Relaxed structures from a DFT study of the reaction SiHCl* → Si* + HCl(g) (elimination from an adsorbed fragment; the group's Cl leaves with one of its own H atoms) bridging the two atoms of one dimer (Si and Si) on otherwise clean Si(001)-2×1

They can include metastable forms and reference structures, such as a clean host or a free molecule. Learned potentials proposed many of the starting structures, and made any amorphous part.

A slab (ClH33Si113), relaxed in r2SCAN+rVV10 with the first 64 atoms held:
147
Lattice="15.3748 0 0 0 15.3748 0 0 0 25" pbc="T T F"
H 1.922 0.789 6
H 5.766 0.789 6
H 9.609 0.789 6
H 13.453 0.789 6
H 1.922 3.055 6
H 5.766 3.055 6
H 9.609 3.055 6
H 13.453 3.055 6
H 1.922 4.633 6
H 5.766 4.633 6
H 9.609 4.633 6
H 13.453 4.633 6
H 1.922 6.899 6
H 5.766 6.899 6
H 9.609 6.899 6
H 13.453 6.899 6
H 1.922 8.476 6
H 5.766 8.476 6
H 9.609 8.476 6
H 13.453 8.476 6
H 1.922 10.742 6
H 5.766 10.742 6
H 9.609 10.742 6
H 13.453 10.742 6
H 1.922 12.32 6
H 5.766 12.32 6
H 9.609 12.32 6
H 13.453 12.32 6
H 1.922 14.586 6
H 5.766 14.586 6
H 9.609 14.586 6
H 13.453 14.586 6
Si 1.922 1.922 6.968
Si 5.766 1.922 6.968
Si 9.609 1.922 6.968
Si 13.453 1.922 6.968
Si 1.922 5.766 6.968
Si 5.766 5.766 6.968
Si 9.609 5.766 6.968
Si 13.453 5.766 6.968
Si 1.922 9.609 6.968
Si 5.766 9.609 6.968
Si 9.609 9.609 6.968
Si 13.453 9.609 6.968
Si 1.922 13.453 6.968
Si 5.766 13.453 6.968
Si 9.609 13.453 6.968
Si 13.453 13.453 6.968
Si 0 1.922 8.327
Si 3.844 1.922 8.327
Si 7.687 1.922 8.327
Si 11.531 1.922 8.327
Si 0 5.766 8.327
Si 3.844 5.766 8.327
Si 7.687 5.766 8.327
Si 11.531 5.766 8.327
Si 0 9.609 8.327
Si 3.844 9.609 8.327
Si 7.687 9.609 8.327
Si 11.531 9.609 8.327
Si 0 13.453 8.327
Si 3.844 13.453 8.327
Si 7.687 13.453 8.327
Si 11.531 13.453 8.327
Si 3.865 0 9.687
Si 7.631 -0.001 9.688
Si 11.548 0.001 9.685
Si 15.318 0.003 9.677
Si 3.902 3.841 9.677
Si 7.672 3.841 9.684
Si 11.591 3.844 9.685
Si 15.354 3.843 9.686
Si 3.864 7.687 9.685
Si 7.642 7.691 9.691
Si 11.552 7.688 9.686
Si 15.317 7.685 9.677
Si 3.899 11.534 9.676
Si 7.662 11.529 9.683
Si 11.576 11.527 9.69
Si 15.357 11.533 9.681
Si 1.893 0.002 10.94
Si 1.95 3.844 10.939
Si 9.637 3.84 10.948
Si 1.894 7.687 10.939
Si 1.949 11.534 10.939
Si 9.597 7.693 10.964
Si 9.616 11.509 10.958
Si 9.586 15.366 10.955
Si 5.742 -0.001 11.148
Si 13.433 0.014 11.128
Si 5.787 3.834 11.128
Si 13.477 3.847 11.145
Si 5.745 7.69 11.136
Si 13.436 7.682 11.132
Si 5.779 11.543 11.13
Si 13.477 11.537 11.128
Si 1.922 1.923 12.267
Si 9.613 1.918 12.283
Si 1.92 5.765 12.267
Si 9.641 5.764 12.27
Si 1.92 9.611 12.264
Si 9.609 9.598 12.317
Si 9.574 13.432 12.266
Si 1.921 13.455 12.268
Si 5.745 5.755 12.524
Si 5.742 9.623 12.529
Si 13.476 9.613 12.522
Si 13.474 13.468 12.522
Si 5.765 1.925 12.554
Si 13.453 1.924 12.555
Si 13.447 5.766 12.554
Si 5.767 13.454 12.557
Si 11.436 13.438 13.736
Si 0.108 1.817 13.804
Si 7.791 1.813 13.816
Si 3.735 2.032 13.804
Si 11.432 2.042 13.826
Si 3.733 5.656 13.802
Si 11.415 5.703 13.806
Si 7.779 5.777 13.753
Si 0.103 5.875 13.8
Si 0.109 9.503 13.798
Si 7.752 9.621 13.787
Si 11.466 9.624 13.775
Si 3.73 9.724 13.798
Si 3.736 13.348 13.802
Si 7.798 13.514 13.807
Si 0.107 13.568 13.804
Si 2.85 0.002 14.537
Si 10.494 0.039 14.541
Si 0.991 3.848 14.537
Si 2.854 7.69 14.531
Si 0.984 11.535 14.535
Si 8.724 3.81 14.554
Si 8.407 11.55 14.936
Si 8.36 7.685 14.961
Si 10.899 7.679 14.951
Si 10.801 11.54 14.973
Si 8.282 15.357 15.244
Si 0.626 0.004 15.266
Si 3.215 3.845 15.265
Si 10.938 3.872 15.257
Si 0.631 7.688 15.258
Si 3.208 11.536 15.261
Si 9.634 7.719 16.9
Cl 11.628 11.617 16.877
H 9.591 9.228 17.025

A slab (H32Si113), relaxed in r2SCAN+rVV10 with the first 64 atoms held:
145
Lattice="15.3748 0 0 0 15.3748 0 0 0 25" pbc="T T F"
H 1.922 0.789 6
H 5.766 0.789 6
H 9.609 0.789 6
H 13.453 0.789 6
H 1.922 3.055 6
H 5.766 3.055 6
H 9.609 3.055 6
H 13.453 3.055 6
H 1.922 4.633 6
H 5.766 4.633 6
H 9.609 4.633 6
H 13.453 4.633 6
H 1.922 6.899 6
H 5.766 6.899 6
H 9.609 6.899 6
H 13.453 6.899 6
H 1.922 8.476 6
H 5.766 8.476 6
H 9.609 8.476 6
H 13.453 8.476 6
H 1.922 10.742 6
H 5.766 10.742 6
H 9.609 10.742 6
H 13.453 10.742 6
H 1.922 12.32 6
H 5.766 12.32 6
H 9.609 12.32 6
H 13.453 12.32 6
H 1.922 14.586 6
H 5.766 14.586 6
H 9.609 14.586 6
H 13.453 14.586 6
Si 1.922 1.922 6.968
Si 5.766 1.922 6.968
Si 9.609 1.922 6.968
Si 13.453 1.922 6.968
Si 1.922 5.766 6.968
Si 5.766 5.766 6.968
Si 9.609 5.766 6.968
Si 13.453 5.766 6.968
Si 1.922 9.609 6.968
Si 5.766 9.609 6.968
Si 9.609 9.609 6.968
Si 13.453 9.609 6.968
Si 1.922 13.453 6.968
Si 5.766 13.453 6.968
Si 9.609 13.453 6.968
Si 13.453 13.453 6.968
Si 0 1.922 8.327
Si 3.844 1.922 8.327
Si 7.687 1.922 8.327
Si 11.531 1.922 8.327
Si 0 5.766 8.327
Si 3.844 5.766 8.327
Si 7.687 5.766 8.327
Si 11.531 5.766 8.327
Si 0 9.609 8.327
Si 3.844 9.609 8.327
Si 7.687 9.609 8.327
Si 11.531 9.609 8.327
Si 0 13.453 8.327
Si 3.844 13.453 8.327
Si 7.687 13.453 8.327
Si 11.531 13.453 8.327
Si 3.859 0.004 9.684
Si 7.667 3.848 9.687
Si 11.583 3.849 9.691
Si 15.36 3.841 9.684
Si 3.915 3.851 9.689
Si 3.866 7.684 9.683
Si 7.629 7.683 9.68
Si 11.549 7.684 9.681
Si 15.324 7.681 9.672
Si 3.896 11.537 9.668
Si 7.666 11.534 9.683
Si 11.584 11.532 9.678
Si 15.368 11.54 9.672
Si 7.645 15.367 9.703
Si 11.543 15.371 9.695
Si 15.299 15.368 9.693
Si 1.886 0.002 10.939
Si 1.957 3.843 10.941
Si 1.898 7.687 10.937
Si 9.583 7.671 10.94
Si 1.951 11.537 10.938
Si 9.634 11.533 10.945
Si 9.622 3.847 10.961
Si 9.601 15.34 10.994
Si 5.737 0.018 11.138
Si 13.481 3.823 11.138
Si 5.744 7.697 11.138
Si 13.44 7.665 11.117
Si 5.769 11.562 11.113
Si 13.488 11.558 11.103
Si 5.805 3.873 11.161
Si 13.406 15.348 11.167
Si 9.531 9.599 12.231
Si 1.921 1.922 12.27
Si 9.62 1.917 12.277
Si 1.938 5.766 12.264
Si 9.638 5.776 12.299
Si 1.922 9.611 12.26
Si 9.568 13.405 12.34
Si 1.904 13.457 12.268
Si 13.523 9.628 12.447
Si 5.762 1.944 12.549
Si 13.476 5.744 12.539
Si 5.731 9.639 12.498
Si 5.752 13.476 12.534
Si 13.449 1.903 12.56
Si 5.795 5.805 12.589
Si 13.408 13.412 12.596
Si 11.471 9.544 13.576
Si 7.725 9.794 13.734
Si 0.106 1.809 13.808
Si 7.796 1.878 13.79
Si 3.737 2.037 13.807
Si 11.419 1.961 13.812
Si 11.447 5.584 13.789
Si 3.746 5.673 13.813
Si 0.122 5.867 13.795
Si 0.11 9.504 13.79
Si 3.735 9.734 13.794
Si 3.728 13.355 13.788
Si 7.749 13.444 13.805
Si 0.088 13.556 13.806
Si 7.846 5.909 13.883
Si 11.382 13.232 13.933
Si 2.85 0.005 14.536
Si 0.995 3.838 14.541
Si 2.852 7.705 14.531
Si 0.989 11.534 14.532
Si 8.753 3.872 14.576
Si 10.487 15.305 14.556
Si 11.016 7.651 14.786
Si 10.321 11.213 14.833
Si 8.456 7.951 14.992
Si 8.272 15.359 15.124
Si 10.967 3.791 15.276
Si 3.219 3.852 15.265
Si 0.623 7.689 15.253
Si 3.213 11.543 15.255
Si 8.009 11.579 15.253
Si 0.624 15.37 15.265
Si 10.056 9.03 16.358
